Relaxed structures: P-3m1 MgCl2(0001) on F-43m GaN(110)

5 cells of MgCl2(0001) on 4 of GaN(110), with [1-100] along [1-10]; the film is strained by +1.6% and −0.5% in the plane and −0.2% along its normal. The learned potential PET-MAD placed the film on the substrate, for up to three pairs of terminations. DFT then relaxed up to 6 Å on each side of the interface, with the rest of the substrate held and the rest of the film rigid, and the same atoms of each slab alone.

The interface (40 Cl, 48 Ga, 20 Mg and 48 N atoms), relaxed in r2SCAN+rVV10:
156
Lattice="-6.359 0 0 -3.1795 -8.993 0 0 0 53.76" pbc="T T F"
N -6.356 -5.631 6.639
N -3.177 -5.631 6.639
N -6.356 -1.135 6.639
N -3.177 -1.135 6.639
Ga -7.947 -6.527 6.868
Ga -4.767 -6.527 6.868
Ga -4.767 -2.031 6.868
Ga -1.588 -2.031 6.868
Ga -6.357 -8.978 8.197
Ga -3.178 -8.978 8.197
N -7.947 -7.877 8.237
N -4.768 -7.877 8.237
Ga -6.357 -4.481 8.197
Ga -3.178 -4.481 8.197
N -4.768 -3.381 8.237
N -1.588 -3.381 8.237
Ga -7.948 -6.735 9.849
Ga -4.768 -6.735 9.849
N -6.358 -5.611 9.822
N -3.179 -5.611 9.822
Ga -4.768 -2.239 9.849
Ga -1.589 -2.239 9.849
N -6.358 -1.115 9.822
N -3.179 -1.115 9.822
N -7.949 -7.869 11.415
N -4.769 -7.869 11.415
Ga -6.359 -4.497 11.415
Ga -3.18 -4.497 11.415
N -4.769 -3.372 11.415
N -1.59 -3.372 11.415
Ga -3.179 0 11.415
Ga 0 0 11.415
Ga -7.949 -6.745 13.005
Ga -4.769 -6.745 13.005
N -6.359 -5.621 13.005
N -3.179 -5.621 13.005
Ga -4.769 -2.248 13.005
Ga -1.59 -2.248 13.005
N -6.359 -1.124 13.005
N -3.179 -1.124 13.005
N -7.949 -7.869 14.595
N -4.769 -7.869 14.595
Ga -6.359 -4.497 14.595
Ga -3.18 -4.497 14.595
N -4.769 -3.372 14.595
N -1.59 -3.372 14.595
Ga -3.179 0 14.595
Ga 0 0 14.595
Ga -7.949 -6.745 16.184
Ga -4.769 -6.745 16.184
N -6.359 -5.621 16.184
N -3.179 -5.621 16.184
Ga -4.769 -2.248 16.184
Ga -1.59 -2.248 16.184
N -6.359 -1.124 16.184
N -3.179 -1.124 16.184
N -7.949 -7.869 17.774
N -4.769 -7.869 17.774
Ga -6.359 -4.497 17.774
Ga -3.18 -4.497 17.774
N -4.769 -3.372 17.774
N -1.59 -3.372 17.774
Ga -3.179 0 17.774
Ga 0 0 17.774
Ga -7.95 -6.747 19.363
Ga -4.77 -6.747 19.362
N -6.36 -5.625 19.357
N -3.181 -5.624 19.36
Ga -4.77 -2.251 19.363
Ga -1.591 -2.251 19.362
N -6.36 -1.129 19.358
N -3.181 -1.127 19.359
Ga -6.361 -8.988 20.931
Ga -3.182 -8.988 20.927
N -7.951 -7.865 20.949
N -4.771 -7.865 20.948
Ga -6.361 -4.491 20.926
Ga -3.182 -4.493 20.933
N -4.771 -3.369 20.949
N -1.592 -3.369 20.948
N -6.362 -5.634 22.536
N -3.183 -5.636 22.546
N -6.362 -1.138 22.539
N -3.183 -1.139 22.542
Ga -7.95 -6.736 22.576
Ga -4.774 -6.736 22.574
Ga -4.772 -2.239 22.575
Ga -1.594 -2.239 22.574
Ga -6.363 -8.79 23.922
Ga -3.184 -8.78 23.908
Ga -6.362 -4.284 23.904
Ga -3.183 -4.291 23.925
N -7.951 -7.881 24.135
N -4.775 -7.88 24.133
N -4.773 -3.382 24.135
N -1.594 -3.384 24.132
Cl -3.179 -1.11 26.93
Cl -3.195 -8.352 27.026
Cl -6.367 -6.49 26.967
Cl -3.184 -4.758 26.958
Cl -6.381 -2.911 27.019
Mg -7.43 -8.312 28.316
Mg -4.27 -6.529 28.334
Mg -4.266 -2.919 28.29
Mg -7.42 -4.724 28.353
Mg -1.073 -1.135 28.377
Cl -5.335 -8.321 29.705
Cl -8.5 -6.52 29.698
Cl -5.298 -4.721 29.703
Cl -2.171 -2.931 29.691
Cl -5.287 -1.128 29.708
Cl -3.226 -8.327 32.779
Cl -6.406 -6.528 32.779
Cl -3.226 -4.73 32.779
Cl -6.406 -2.931 32.779
Cl -3.226 -1.133 32.779
Mg -7.468 -8.328 34.139
Mg -4.288 -6.529 34.139
Mg -7.468 -4.73 34.139
Mg -4.288 -2.932 34.139
Mg -1.109 -1.133 34.139
Cl -5.351 -8.328 35.496
Cl -8.531 -6.529 35.496
Cl -5.351 -4.731 35.496
Cl -2.172 -2.932 35.496
Cl -5.351 -1.134 35.496
Cl -3.226 -8.327 38.611
Cl -6.406 -6.528 38.611
Cl -3.226 -4.73 38.611
Cl -6.406 -2.931 38.611
Cl -3.226 -1.133 38.611
Mg -7.468 -8.328 39.97
Mg -4.288 -6.529 39.97
Mg -7.468 -4.73 39.97
Mg -4.288 -2.932 39.97
Mg -1.109 -1.133 39.97
Cl -5.351 -8.328 41.328
Cl -8.531 -6.529 41.328
Cl -5.351 -4.731 41.328
Cl -2.172 -2.932 41.328
Cl -5.351 -1.134 41.328
Cl -3.255 -8.33 44.418
Cl -6.434 -6.531 44.418
Cl -3.255 -4.732 44.418
Cl -6.434 -2.934 44.418
Cl -3.255 -1.135 44.418
Mg -7.498 -8.33 45.776
Mg -4.319 -6.531 45.776
Mg -7.498 -4.733 45.776
Mg -4.319 -2.934 45.776
Mg -1.139 -1.135 45.776
Cl -5.378 -8.33 47.146
Cl -8.557 -6.531 47.146
Cl -5.378 -4.732 47.146
Cl -2.198 -2.934 47.146
Cl -5.378 -1.135 47.146

The strained slab of P-3m1 MgCl2(0001) alone (40 Cl and 20 Mg atoms), relaxed in r2SCAN+rVV10:
60
Lattice="-6.359 0 0 -3.1795 -8.993 0 0 0 33.6" pbc="T T F"
Cl -3.196 -8.326 6.714
Cl -6.375 -6.53 6.716
Cl -3.194 -4.73 6.715
Cl -6.374 -2.934 6.712
Cl -3.196 -1.136 6.716
Mg -7.438 -8.327 8.083
Mg -4.258 -6.526 8.085
Mg -7.437 -4.729 8.084
Mg -4.258 -2.932 8.084
Mg -1.077 -1.132 8.084
Cl -5.321 -8.328 9.441
Cl -8.501 -6.53 9.44
Cl -5.321 -4.73 9.443
Cl -2.14 -2.934 9.439
Cl -5.319 -1.134 9.44
Cl -3.231 -8.333 12.521
Cl -6.41 -6.534 12.521
Cl -3.231 -4.736 12.521
Cl -6.41 -2.937 12.521
Cl -3.231 -1.139 12.521
Mg -7.472 -8.334 13.881
Mg -4.293 -6.535 13.881
Mg -7.472 -4.736 13.881
Mg -4.293 -2.938 13.881
Mg -1.113 -1.139 13.881
Cl -5.356 -8.334 15.239
Cl -8.535 -6.535 15.239
Cl -5.356 -4.737 15.239
Cl -2.176 -2.938 15.239
Cl -5.356 -1.139 15.239
Cl -3.231 -8.333 18.353
Cl -6.41 -6.534 18.353
Cl -3.231 -4.736 18.353
Cl -6.41 -2.937 18.353
Cl -3.231 -1.139 18.353
Mg -7.472 -8.334 19.713
Mg -4.293 -6.535 19.713
Mg -7.472 -4.736 19.713
Mg -4.293 -2.938 19.713
Mg -1.113 -1.139 19.713
Cl -5.356 -8.334 21.07
Cl -8.535 -6.535 21.07
Cl -5.356 -4.737 21.07
Cl -2.176 -2.938 21.07
Cl -5.356 -1.139 21.07
Cl -3.259 -8.336 24.161
Cl -6.438 -6.537 24.161
Cl -3.259 -4.738 24.161
Cl -6.438 -2.94 24.161
Cl -3.259 -1.141 24.161
Mg -7.502 -8.336 25.518
Mg -4.323 -6.537 25.518
Mg -7.502 -4.739 25.518
Mg -4.323 -2.94 25.518
Mg -1.143 -1.141 25.518
Cl -5.382 -8.335 26.888
Cl -8.562 -6.537 26.888
Cl -5.382 -4.738 26.888
Cl -2.203 -2.94 26.888
Cl -5.382 -1.141 26.888
